Relaxed structures: amorphous SiO2/HfO2 with an oxide layer of 50% Na and 50% W

Each slab has the added oxide between SiO2 below and HfO2 above. Learned potentials melted, quenched and relaxed it. DFT then relaxed only its middle, for up to 12 steps.

A slab (Hf24Na4O110Si24W4), relaxed in r2SCAN:
166
Lattice="10.5 0 0 0 10.5 0 0 0 29" pbc="T T F"
O 1.223 1.496 5.137
O 0.797 4.043 5.13
O 8.543 4.627 5.106
O 10.306 6.548 5.128
O 3.434 2.932 5.421
O 5.775 4.204 5.367
O 0.224 9.252 5.465
Si 10.056 5 5.61
Si 1.808 2.898 5.746
Si 1.114 0.074 5.918
Si 7.151 4.893 5.93
O 6.842 6.506 5.962
O 2.092 7.518 5.958
Si 0.482 7.724 6.01
O 2.669 10.062 5.971
Si 4.738 3.371 6.324
O 4.549 8.046 6.268
Si 3.081 8.616 6.606
Si 5.918 7.465 6.899
O 5.706 2.26 7.094
O 10.038 4.964 7.241
O 0.391 0.531 7.286
O 1.788 3.089 7.383
O 7.397 4.171 7.376
O 6.677 8.809 7.381
O 8.363 1.619 7.471
O 4.088 4.281 7.52
O 0.072 7.45 7.585
Si 7.131 2.637 7.861
Si 9.507 0.617 8.094
O 1.87 5.605 8.245
O 5.611 6.534 8.191
O 2.691 8.867 8.171
O 8.942 9.605 8.198
Si 2.647 4.184 8.256
Si 0.286 5.98 8.266
Si 7.537 9.067 8.726
Na 2.017 1.494 9.345
O 7.075 2.718 9.447
O 4.26 0.011 9.464
O 10.028 1.201 9.518
O 7.378 7.729 9.63
Si 3.471 9.063 9.574
O 2.803 3.556 9.695
O 10.018 6.052 9.655
Si 5.906 6.998 9.713
O 6.811 10.161 9.754
O 4.601 7.96 9.931
O 9.76 3.63 10.531
Si 5.459 0.05 10.593
O 2.483 9.285 10.848
Si 9.813 2.064 10.875
O 6.001 5.924 10.894
Si 7.026 2.397 11.016
Si 9.889 5.184 11.001
O 5.683 1.526 11.201
Na 4.199 3.64 11.427
O 8.378 1.665 11.514
O 0.802 5.408 11.74
O 0.588 1.718 11.774
O 8.541 5.612 11.786
O 6.728 3.701 11.866
O 4.823 9.762 11.88
Si 6.966 5.309 12.101
Si 3.22 9.746 12.268
O 2.831 0.807 12.619
O 2.325 3.452 12.853
Si 1.681 1.928 12.959
Si 1.472 4.886 13.114
O 2.806 8.745 13.428
O 6.449 5.522 13.559
O 2.321 6.106 13.748
O 0.229 4.356 13.98
O 7.678 9.946 14.037
O 4.588 7.101 14.345
O 1.009 1.634 14.381
Si 3.014 7.452 14.451
Na 7.426 3.548 14.842
O 0.088 9.464 14.865
O 6.276 1.616 14.974
W 7.242 0.238 15.484
W 5.858 6.223 15.478
O 0.076 6.593 15.532
O 7.46 6.801 15.539
W 0.324 0.436 15.711
Na 4.125 0.786 15.822
O 9.02 1.073 15.764
W 0.244 4.917 15.834
O 2.572 7.896 15.931
O 5.724 4.48 16.008
O 5.859 9.634 16.014
O 9.204 3.994 16.096
O 1.929 4.226 16.12
O 2.043 0.146 16.355
O 5.157 7.045 16.951
Hf 2.149 8.896 17.634
O 10.449 10.378 17.606
O 3.924 2.251 17.652
O 7.385 2.401 17.737
O 7.586 10.214 17.687
O 0.462 2.488 17.794
O 0.244 5.08 17.826
O 0.37 7.85 17.886
O 4.019 9.77 17.947
O 3.958 4.781 17.951
O 7.425 4.887 17.972
O 7.6 7.704 17.955
Hf 5.882 8.839 17.968
Hf 2.302 3.529 18.077
Hf 5.705 3.626 18.057
Hf 9.089 3.586 18.174
Hf 9.192 8.812 18.346
O 2.487 7.337 19.015
Hf 3.913 0.887 19.262
Hf 0.448 1.047 19.309
Hf 7.394 1.038 19.317
Hf 0.534 6.348 19.347
Hf 4.042 6.146 19.379
Hf 7.475 6.248 19.393
O 5.617 2.092 19.513
O 5.619 7.377 19.482
O 1.992 10.05 19.493
O 2.247 2.086 19.581
O 9.149 2.103 19.582
O 5.837 10.064 19.716
O 5.725 4.804 19.811
O 9.212 4.835 19.818
O 2.113 4.85 19.76
O 9.274 7.351 19.776
O 9.194 10.114 19.848
O 0.435 0.722 21.445
O 3.941 0.718 21.44
O 7.446 0.718 21.441
O 3.95 5.973 21.446
O 7.445 5.971 21.449
O 0.444 5.974 21.454
O 0.442 3.448 21.643
O 3.945 3.445 21.631
O 7.444 3.443 21.64
O 0.44 8.693 21.646
O 3.941 8.693 21.639
O 7.444 8.69 21.642
Hf 2.195 4.564 21.93
Hf 5.695 4.562 21.928
Hf 9.192 4.563 21.936
Hf 2.191 9.81 21.929
Hf 5.693 9.807 21.923
Hf 9.191 9.81 21.93
Hf 0.441 1.975 23.03
Hf 3.943 1.975 23.022
Hf 7.442 1.971 23.027
Hf 0.442 7.226 23.04
Hf 3.944 7.224 23.033
Hf 7.442 7.223 23.036
O 2.191 0.683 23.397
O 5.693 0.679 23.392
O 9.188 0.68 23.403
O 2.201 5.932 23.404
O 5.694 5.929 23.406
O 9.192 5.931 23.412
O 2.196 3.123 23.452
O 5.69 3.121 23.453
O 9.19 3.122 23.46
O 2.192 8.375 23.46
O 5.692 8.373 23.456
O 9.19 8.374 23.464

A slab (Hf24Na4O110Si24W4), relaxed in r2SCAN:
166
Lattice="10.5 0 0 0 10.5 0 0 0 30" pbc="T T F"
O 4.267 8.167 5.432
O 5.078 5.465 5.486
O 4.216 2.88 5.561
O 3.462 0.288 5.675
O 9.48 2.924 5.873
O 6.843 3.628 5.925
O 1.594 2.156 5.955
Si 5.203 6.975 6.112
O 1.657 8.867 6.071
Si 3.172 1.799 6.232
Si 5.261 3.991 6.186
O 6.788 7.422 6.214
Si 3.259 9.254 6.183
O 10.28 0.239 6.308
O 8.656 5.58 6.395
O 9.494 8.159 6.444
Si 0.085 1.847 6.504
Si 8.335 3.964 6.5
Si 0.212 9.227 6.795
Si 8.275 7.118 6.876
O 4.516 6.729 7.551
O 3.427 1.845 7.843
O 4.916 3.97 7.798
O 3.715 9.208 7.753
O 0.013 2.103 8.105
O 8.313 3.641 8.08
O 0.502 9.185 8.413
O 8.092 7.309 8.496
Si 3.869 7.798 8.551
Si 4.4 2.756 8.771
Si 9.313 2.744 8.974
O 2.362 7.375 8.979
O 5.733 1.923 9.166
Na 8.015 9.802 9.341
O 0.012 6.794 9.495
Si 1.023 8.064 9.487
O 8.207 1.628 9.559
O 4.972 7.968 9.73
Na 1.679 0.759 9.776
O 3.413 3.333 9.914
Si 8.988 7.191 9.95
O 10.012 3.166 10.346
Si 6.788 1.675 10.39
O 1.449 9.132 10.619
O 9.176 8.588 10.687
O 8.305 6.046 10.837
O 6.694 0.164 10.998
Si 4.905 7.523 11.317
Si 2.731 3.605 11.418
O 3.374 7.135 11.43
O 10.374 0.621 11.494
O 1.589 2.464 11.597
O 6.451 2.711 11.582
Si 10.46 2.247 11.685
O 2.039 5.024 11.721
O 5.917 6.322 11.751
Si 7.477 6.098 12.249
O 5.218 8.839 12.183
W 0.499 9.333 12.298
O 3.957 3.281 12.372
Si 2.314 6.481 12.474
O 0.973 7.459 12.456
Si 6.035 10.182 12.459
O 5.064 0.91 12.835
Si 5.307 2.525 12.793
O 9.58 2.783 12.892
O 7.846 4.763 13.046
O 7.824 7.373 13.161
O 1.725 10.032 13.213
O 9.628 9.234 13.504
O 7.135 9.88 13.59
O 3.063 6.408 13.844
Si 8.927 3.896 13.954
Si 8.175 8.693 14.01
O 5.646 3.108 14.217
O 10.118 4.66 14.705
O 8.254 3.25 15.272
O 8.244 8.446 15.584
O 3.854 4.544 15.719
Hf 3.975 6.541 15.654
O 3.172 8.502 15.878
O 5.415 1.08 15.975
W 4.903 2.732 15.97
O 0.194 7.545 16.128
O 5.696 6.461 16.549
O 3.158 2.443 16.612
W 9.642 3.892 16.609
O 8.464 6.001 16.624
Si 9.12 7.484 16.66
O 10.398 2.325 16.759
O 1.143 10.028 16.814
W 1.701 8.332 16.927
O 0.569 4.854 17.037
O 2.602 6.394 17.037
O 5.966 3.581 17.066
Na 6.679 10.027 17.149
Hf 2.59 4.372 17.426
Hf 1.751 1.214 17.921
Hf 6.808 5.436 17.854
O 9.075 8.134 18.101
O 8.591 4.064 18.164
O 3.536 0.557 18.411
O 1.587 3.138 18.65
O 1.929 8.209 18.67
O 7.452 0.516 18.859
O 3.745 4.457 19.007
O 6.845 6.989 19.137
O 6.451 4.199 19.532
O 1.385 0.618 19.67
O 0.006 6.213 19.87
Hf 8.93 7.473 20.031
Hf 3.347 0.436 20.364
Hf 8.333 3.871 20.377
O 5.044 9.504 20.368
Hf 6.611 0.481 20.487
O 5.035 1.804 20.514
O 10.141 3.175 20.488
Hf 1.395 3.929 20.566
Hf 4.786 3.974 20.634
Hf 1.398 7.564 20.652
O 10.282 8.687 20.721
Hf 5.827 7.677 20.788
Na 10.105 0.518 20.893
O 4.989 5.919 21.039
O 2.703 2.496 21.123
O 2.28 5.691 21.142
O 8.133 5.759 21.124
O 7.569 8.93 21.061
O 7.755 2.152 21.175
O 2.609 9.145 21.171
O 1.201 0.462 22.772
O 6.451 0.459 22.773
O 1.201 3.96 22.774
O 6.449 3.961 22.774
O 1.201 7.461 22.772
O 6.451 7.457 22.772
O 3.729 0.461 22.973
O 8.981 0.458 22.972
O 3.729 3.964 22.973
O 8.979 3.956 22.973
O 3.73 7.462 22.971
O 8.98 7.459 22.97
Hf 2.619 2.212 23.257
Hf 7.868 2.207 23.258
Hf 2.618 5.713 23.258
Hf 7.869 5.708 23.257
Hf 2.618 9.21 23.257
Hf 7.869 9.209 23.257
Hf 5.204 0.46 24.36
Hf 10.457 0.457 24.36
Hf 5.204 3.961 24.361
Hf 10.455 3.956 24.36
Hf 5.206 7.46 24.359
Hf 10.454 7.457 24.359
O 1.252 2.208 24.73
O 6.499 2.209 24.729
O 1.252 5.711 24.731
O 6.503 5.712 24.732
O 1.252 9.209 24.73
O 6.501 9.212 24.729
O 4.058 2.213 24.785
O 9.311 2.206 24.785
O 4.061 5.713 24.784
O 9.312 5.707 24.782
O 4.06 9.21 24.784
O 9.311 9.207 24.784

A slab (Hf24Na4O110Si24W4), relaxed in r2SCAN:
166
Lattice="10.5 0 0 0 10.5 0 0 0 30" pbc="T T F"
O 6.141 0.869 5.493
O 4.824 8.987 5.614
O 6.362 3.542 5.72
O 5.346 5.989 5.672
O 8.602 1.873 5.78
O 3.577 0.885 6.114
Si 7.016 2.098 6.12
Si 4.957 0.007 6.222
O 10.083 3.88 6.243
O 0.947 1.643 6.254
O 1.465 5.712 6.348
O 9.335 6.486 6.304
Si 5.143 7.518 6.282
Si 9.977 2.309 6.589
Si 5.979 4.816 6.65
Si 10.425 5.354 6.8
O 6.708 7.78 6.762
Si 2.174 0.802 6.934
O 1.809 9.721 6.906
O 3.753 7.246 7.145
Si 7.979 6.825 7.18
O 7.331 5.355 7.369
Si 2.366 6.455 7.499
O 6.782 2.084 7.733
O 5.356 10.391 7.819
O 5.014 4.557 7.93
O 1.222 7.476 8.044
O 9.706 1.882 8.136
Si 1.21 9.049 8.254
O 10.347 5.186 8.415
O 2.41 1.189 8.53
O 8.545 7.534 8.5
O 10.334 9.829 8.529
Si 6.513 0.741 8.59
O 2.702 5.34 8.626
O 7.905 10.429 8.609
Si 9.359 0.531 8.97
Si 4.13 4.897 9.247
O 2.247 9.268 9.482
Si 2.518 0.311 9.922
Na 4.881 8.459 9.862
Si 10.299 5.313 10.004
O 6.177 1.161 10.09
O 4.112 3.548 10.126
Si 8.371 7.475 10.128
O 4.529 6.136 10.266
O 9.408 0.933 10.529
O 8.859 5.92 10.485
O 3.953 0.137 10.608
O 0.17 3.86 10.621
O 0.96 6.291 10.614
O 6.969 7.948 10.735
O 9.564 8.431 10.716
O 1.43 0.809 10.959
Si 5.289 0.688 11.363
Si 0.007 0.889 11.732
Si 4.024 3.335 11.753
Si 4.38 6.206 11.944
O 2.446 3.206 12.031
Si 0.876 3.555 12.061
O 5.991 9.953 12.088
O 4.869 2.022 12.181
Si 1.262 6.412 12.2
Si 9.675 8.619 12.328
O 4.619 4.681 12.425
O 2.854 6.662 12.351
O 5.384 7.295 12.508
O 0.064 2.266 12.594
Si 6.572 8.478 12.646
O 10.169 10.114 12.647
O 0.769 4.98 12.886
O 0.277 7.516 12.863
O 8.216 8.284 12.917
O 2.296 0.138 13.811
Na 9.444 5.799 14.192
O 6.266 8.75 14.295
O 7.434 6.499 15.096
O 8.234 3.899 15.186
O 5.31 4.598 15.16
W 1.876 1.012 15.255
O 0.171 1.375 15.341
O 2.76 2.617 15.26
O 0.879 8.608 15.502
W 6.97 4.942 15.799
Na 3.179 7.729 15.842
O 8.507 8.809 15.991
W 6.649 8.462 16.113
O 2.694 5.42 16.329
O 9.807 6.444 16.287
Na 9.982 3.245 16.547
Hf 3.959 3.735 16.461
O 5.398 7.188 16.499
O 5.585 2.497 16.703
W 10.184 8.111 16.661
O 6.006 9.993 16.697
O 2.375 0.181 16.794
O 6.996 5.07 17.607
O 0.725 4.448 18.032
O 0.866 7.483 18.101
O 7.203 7.787 18.074
O 9.921 9.467 18.084
Hf 5.775 1.248 18.221
O 3.606 2.503 18.213
O 4.196 4.913 18.209
Hf 2.141 5.821 18.199
O 7.726 2.297 18.338
O 3.769 7.441 18.439
O 0.4 1.788 18.493
Hf 5.6 6.471 18.55
Hf 2.319 0.991 18.728
Hf 9.09 0.817 18.947
O 7.193 10.41 18.983
O 4.24 10.484 18.983
Hf 0.44 3.568 19.796
O 9.213 4.627 19.841
O 1.894 9.885 19.804
Hf 4.021 3.685 19.912
Hf 7.55 3.672 19.869
Hf 0.328 8.549 19.879
Hf 7.636 8.694 19.901
Hf 3.665 8.756 19.916
O 2.266 4.737 19.995
O 5.867 4.939 20.02
O 5.645 2.27 20.12
O 5.688 7.772 20.245
O 9.169 7.421 20.32
O 2.271 2.205 20.38
O 9.182 2.188 20.43
O 2.093 7.465 20.412
O 9.283 9.967 20.401
O 0.437 3.38 22.013
O 3.931 3.382 22.011
O 7.439 3.379 22.01
O 0.436 8.629 22.008
O 3.931 8.632 22.008
O 7.439 8.63 22.005
O 0.44 0.853 22.203
O 3.939 0.857 22.202
O 7.44 0.855 22.204
O 0.442 6.102 22.204
O 3.939 6.106 22.203
O 7.441 6.104 22.197
Hf 2.189 1.974 22.495
Hf 5.69 1.972 22.494
Hf 9.191 1.971 22.495
Hf 2.189 7.223 22.494
Hf 5.691 7.221 22.489
Hf 9.192 7.221 22.491
Hf 0.44 4.636 23.597
Hf 3.939 4.639 23.594
Hf 7.441 4.638 23.59
Hf 0.439 9.885 23.593
Hf 3.938 9.888 23.592
Hf 7.44 9.884 23.591
O 2.191 0.538 24.022
O 5.689 0.536 24.02
O 9.19 0.534 24.022
O 2.188 3.346 23.967
O 5.689 3.347 23.962
O 9.19 3.344 23.966
O 2.192 5.789 24.024
O 5.692 5.787 24.018
O 9.189 5.787 24.02
O 2.187 8.596 23.963
O 5.689 8.595 23.957
O 9.189 8.593 23.96

A slab (Hf24Na4O110Si24W4), relaxed in r2SCAN:
166
Lattice="10.5 0 0 0 10.5 0 0 0 29" pbc="T T F"
O 1.266 4.502 5.034
O 0.423 7.21 5.142
O 9.204 5.132 5.211
O 2.024 1.841 5.359
O 6.231 4.824 5.399
O 1.295 9.807 5.427
O 7.524 7.031 5.468
O 6.347 9.361 5.549
Si 0.225 5.643 5.598
O 9.134 9.117 5.582
O 3.734 3.728 5.743
Si 7.704 5.474 5.805
Si 2.143 3.384 5.863
Si 0.193 8.676 5.867
Si 7.675 8.526 6.029
O 3.873 10.435 5.951
Si 2.305 0.413 6.093
Si 4.957 4.532 6.427
Si 5.14 9.681 6.624
O 4.251 5.845 7.066
O 0.579 5.734 7.192
O 1.551 3.405 7.405
O 7.866 5.01 7.354
O 4.654 8.32 7.363
O 0.396 8.59 7.459
O 5.615 3.677 7.644
O 2.048 0.667 7.676
O 7.579 8.41 7.654
O 5.914 10.472 7.826
O 7.849 2.363 8.093
Si 7.139 3.821 8.173
Si 4.088 7.032 8.153
Si 1.022 4.642 8.317
O 2.556 7.418 8.503
Si 7.001 9.549 8.649
O 10.312 1.357 8.709
Si 1.189 8.236 8.807
O 8.273 10.418 9.032
Si 1.239 0.668 9.083
Si 8.745 1.433 9.074
O 10.24 4.635 9.333
O 2.25 4.879 9.403
O 4.882 6.642 9.502
O 1.351 9.63 9.594
O 7.124 4.284 9.718
O 0.19 7.28 9.659
O 6.346 8.884 9.93
O 1.73 1.518 10.385
Si 10.217 5.928 10.38
O 8.466 1.911 10.573
Si 2.292 4.997 11.043
O 8.726 6.025 10.973
Si 7.492 4.965 11.119
Si 4.912 6.593 11.125
Si 5.725 9.416 11.342
O 4.838 0.172 11.372
O 0.861 5.628 11.511
O 3.518 5.891 11.572
O 6.175 5.718 11.661
O 9.862 9.659 11.739
Si 1.438 2.294 11.768
O 2.459 3.556 11.777
O 10.445 2.881 11.925
O 5.02 8.013 11.881
Si 8.87 2.526 11.983
O 7.977 3.853 12.21
O 7.155 9.614 12.219
W 8.756 10.012 12.974
O 1.737 1.444 13.128
O 8.641 1.4 13.126
Na 4.166 1.08 13.172
O 6.207 0.765 14.197
O 8.663 8.622 14.164
Si 1.387 0.502 14.428
O 10.393 10.362 14.411
O 2.629 9.985 14.483
Na 6.828 7.208 14.902
O 5.318 3.92 15.258
O 7.838 4.943 15.325
O 5.193 9.094 15.521
W 6.017 0.155 15.792
Na 3.263 4.664 15.794
Na 9.994 5.481 15.812
Hf 2.944 8.477 15.825
O 1.397 1.342 15.852
O 0.988 8.126 15.902
Hf 9.654 8.97 15.987
O 3.947 6.803 16.211
O 7.84 10.292 16.236
O 4.615 1.193 16.328
W 6.725 3.957 16.266
O 7.563 2.318 16.364
O 1.1 3.861 16.388
O 8.578 7.411 16.463
W 1.332 2.436 17.381
O 3.104 3.315 17.738
O 6.57 5.335 17.704
O 3.18 8.848 17.726
O 9.736 10.046 17.796
O 10.037 2.201 17.878
O 5.768 3.124 17.875
O 9.368 5.009 17.941
Hf 8.267 1.093 17.98
O 6.224 0.335 18.096
O 6.265 7.873 18.081
O 2.519 0.967 18.228
Hf 4.42 7.104 18.225
Hf 8.125 6.7 18.276
Hf 4.462 1.682 18.356
O 2.399 6.151 18.362
O 10.173 7.38 18.51
Si 1.085 6.812 19.073
O 7.922 2.831 19.336
O 1.146 3.207 19.28
Hf 9.635 3.921 19.471
Hf 6.264 4.144 19.535
Hf 2.857 4.31 19.538
Hf 2.732 9.796 19.544
Hf 9.903 9.24 19.642
Hf 6.302 9.322 19.556
O 4.606 5.606 19.738
O 8.077 8.198 19.73
O 1.414 8.198 19.843
O 4.447 8.385 19.802
O 8.158 0.195 19.887
O 4.487 0.371 20.003
O 4.435 3.071 19.956
O 7.94 5.404 20.041
O 0.908 0.143 20.101
O 0.823 5.558 20.083
O 2.748 4.361 21.68
O 6.251 4.353 21.683
O 9.748 4.356 21.68
O 2.743 9.607 21.679
O 6.249 9.604 21.685
O 9.739 9.607 21.683
O 2.748 1.631 21.881
O 6.248 1.628 21.888
O 9.746 1.632 21.884
O 2.746 6.884 21.865
O 6.245 6.878 21.873
O 9.743 6.881 21.869
Hf 0.995 0.517 22.169
Hf 4.496 0.517 22.175
Hf 7.997 0.514 22.176
Hf 0.994 5.766 22.158
Hf 4.494 5.764 22.163
Hf 7.995 5.762 22.163
Hf 2.748 3.103 23.265
Hf 6.25 3.099 23.27
Hf 9.75 3.102 23.268
Hf 2.744 8.348 23.259
Hf 6.246 8.345 23.263
Hf 9.744 8.346 23.262
O 0.997 4.392 23.631
O 4.495 4.391 23.635
O 8 4.39 23.638
O 0.991 9.637 23.634
O 4.491 9.635 23.637
O 7.993 9.634 23.643
O 7.999 1.949 23.704
O 0.999 1.951 23.697
O 4.497 1.951 23.702
O 0.996 7.196 23.685
O 4.492 7.196 23.689
O 7.995 7.194 23.69

A slab (Hf24Na4O110Si24W4), relaxed in r2SCAN:
166
Lattice="10.5 0 0 0 10.5 0 0 0 30" pbc="T T F"
O 4.432 2.27 5.465
O 1.666 3.479 5.582
O 6.175 0.134 5.75
O 9.395 3.806 5.809
O 7.003 2.709 5.883
O 8.606 9.774 6.134
Si 5.783 1.675 6.192
Si 3.135 2.977 6.198
O 7.207 5.324 6.425
O 6.801 7.912 6.407
Si 0.353 3.848 6.533
Si 7.929 3.869 6.536
O 0.163 8.031 6.457
Si 7.053 9.508 6.577
O 0.58 0.2 6.691
O 3.737 4.37 6.763
O 2.503 6.864 6.91
Si 10.016 9.482 6.873
O 2.725 1.775 7.204
O 0.433 5.36 7.15
Si 6.63 6.561 7.312
Si 0.928 6.899 7.363
Si 3.577 5.791 7.509
O 5.041 6.431 7.601
Si 1.262 1.297 7.693
O 0.365 2.667 7.68
O 5.627 1.62 7.827
O 8.175 3.65 8.122
O 6.676 9.743 8.149
O 9.646 9.429 8.442
O 7.392 6.573 8.757
Si 6.426 0.661 8.884
O 2.892 5.455 8.94
O 0.65 7.372 8.918
O 1.536 0.612 9.122
O 7.923 1.244 9.147
Si 8.223 2.847 9.525
Si 10.151 8.469 9.645
Na 2.813 7.709 9.672
O 9.364 5.348 10.104
Si 8.197 6.4 10.129
O 5.618 0.253 10.228
O 6.926 3.437 10.332
O 9.593 2.953 10.366
O 8.895 7.863 10.462
O 3.162 9.771 10.51
Si 1.679 10.441 10.544
Si 2.905 4.949 10.597
O 0.602 9.249 10.697
O 4.686 4.788 10.779
O 1.202 5.075 10.787
O 2.852 3.264 10.911
Si 10.252 4.315 11.177
Si 6.192 4.586 11.229
O 7.015 6.041 11.178
Si 4.603 10.018 11.237
O 3.126 6.473 11.505
O 1.607 0.972 11.73
O 4.956 8.485 11.667
Si 1.962 2.534 12.031
O 0.59 3.261 12.319
O 4.478 0.526 12.484
O 9.246 4.701 12.509
Si 4.052 7.33 12.503
O 6.595 4.185 12.78
Na 7.683 8.149 13.078
O 2.777 2.378 13.447
Si 7.948 4.898 13.435
O 5.134 6.542 13.474
Si 3.972 1.355 13.762
O 3.339 8.069 13.772
O 7.87 6.257 14.186
O 5.176 2.323 14.298
Na 10.34 3.24 14.337
O 9.295 9.158 14.323
O 7.56 0.937 14.745
O 8.088 3.695 14.715
O 6.068 8.86 14.774
O 3.641 0.323 14.924
W 4.895 7.64 15.039
W 6.812 2.408 15.098
O 1.405 9.553 15.481
O 0.744 4.593 15.819
W 10.104 9.308 15.838
Si 2.865 9.994 16.047
Na 7.992 6.229 16.346
O 5.562 6.597 16.283
O 3.632 8.557 16.35
O 9.615 0.284 16.59
O 6.492 2.431 16.845
O 9.739 7.839 16.87
O 2.962 3.347 17.147
W 1.701 4.673 17.25
O 2.683 6.176 17.177
O 2.828 0.297 17.408
Hf 3.278 7.844 18.417
O 0.927 3.288 18.538
O 0.621 5.683 18.581
O 5.016 8.952 18.594
Hf 2.698 1.893 18.697
O 1.262 8.364 18.725
O 8.266 3.408 18.784
O 8.052 6.176 18.755
O 8.104 8.648 18.843
O 8.172 0.891 18.852
O 4.699 1.362 18.909
O 0.942 0.818 18.993
Hf 6.572 2.152 18.958
O 4.648 6.421 18.97
Hf 9.865 7.479 18.983
Hf 9.819 2.118 19.266
Hf 6.433 7.562 19.276
O 2.982 3.704 19.927
O 6.12 3.787 20.045
Hf 8.126 4.831 20.245
O 3.12 8.891 20.252
Hf 1.279 9.842 20.308
Hf 4.71 10.222 20.265
Hf 1.098 4.755 20.352
Hf 4.479 5.003 20.373
Hf 8.171 10.025 20.361
O 9.962 8.898 20.473
O 2.875 0.884 20.695
O 6.455 0.985 20.747
O 9.917 3.611 20.657
O 9.868 6.179 20.722
O 6.374 8.937 20.727
O 2.716 6.083 20.811
O 6.428 6.18 20.824
O 9.753 0.922 20.871
O 1.11 5.004 22.442
O 4.609 5.007 22.441
O 8.119 5.005 22.442
O 1.111 10.254 22.442
O 4.612 10.258 22.441
O 8.119 10.254 22.442
O 1.111 2.282 22.638
O 4.607 2.285 22.634
O 8.108 2.283 22.64
O 1.107 7.532 22.641
O 4.607 7.534 22.638
O 8.104 7.531 22.64
Hf 2.858 1.171 22.925
Hf 6.357 1.172 22.926
Hf 9.859 1.169 22.925
Hf 2.856 6.422 22.927
Hf 6.355 6.421 22.928
Hf 9.856 6.419 22.928
Hf 1.11 3.756 24.027
Hf 4.608 3.757 24.025
Hf 8.111 3.756 24.026
Hf 1.108 9.007 24.027
Hf 4.608 9.007 24.026
Hf 8.108 9.005 24.027
O 9.86 2.61 24.449
O 6.359 5.05 24.397
O 2.858 5.052 24.399
O 9.861 5.05 24.402
O 2.858 10.302 24.398
O 6.36 10.301 24.396
O 9.86 10.299 24.399
O 2.86 2.61 24.451
O 6.356 2.611 24.451
O 2.858 7.861 24.452
O 6.354 7.86 24.454
O 9.855 7.859 24.452
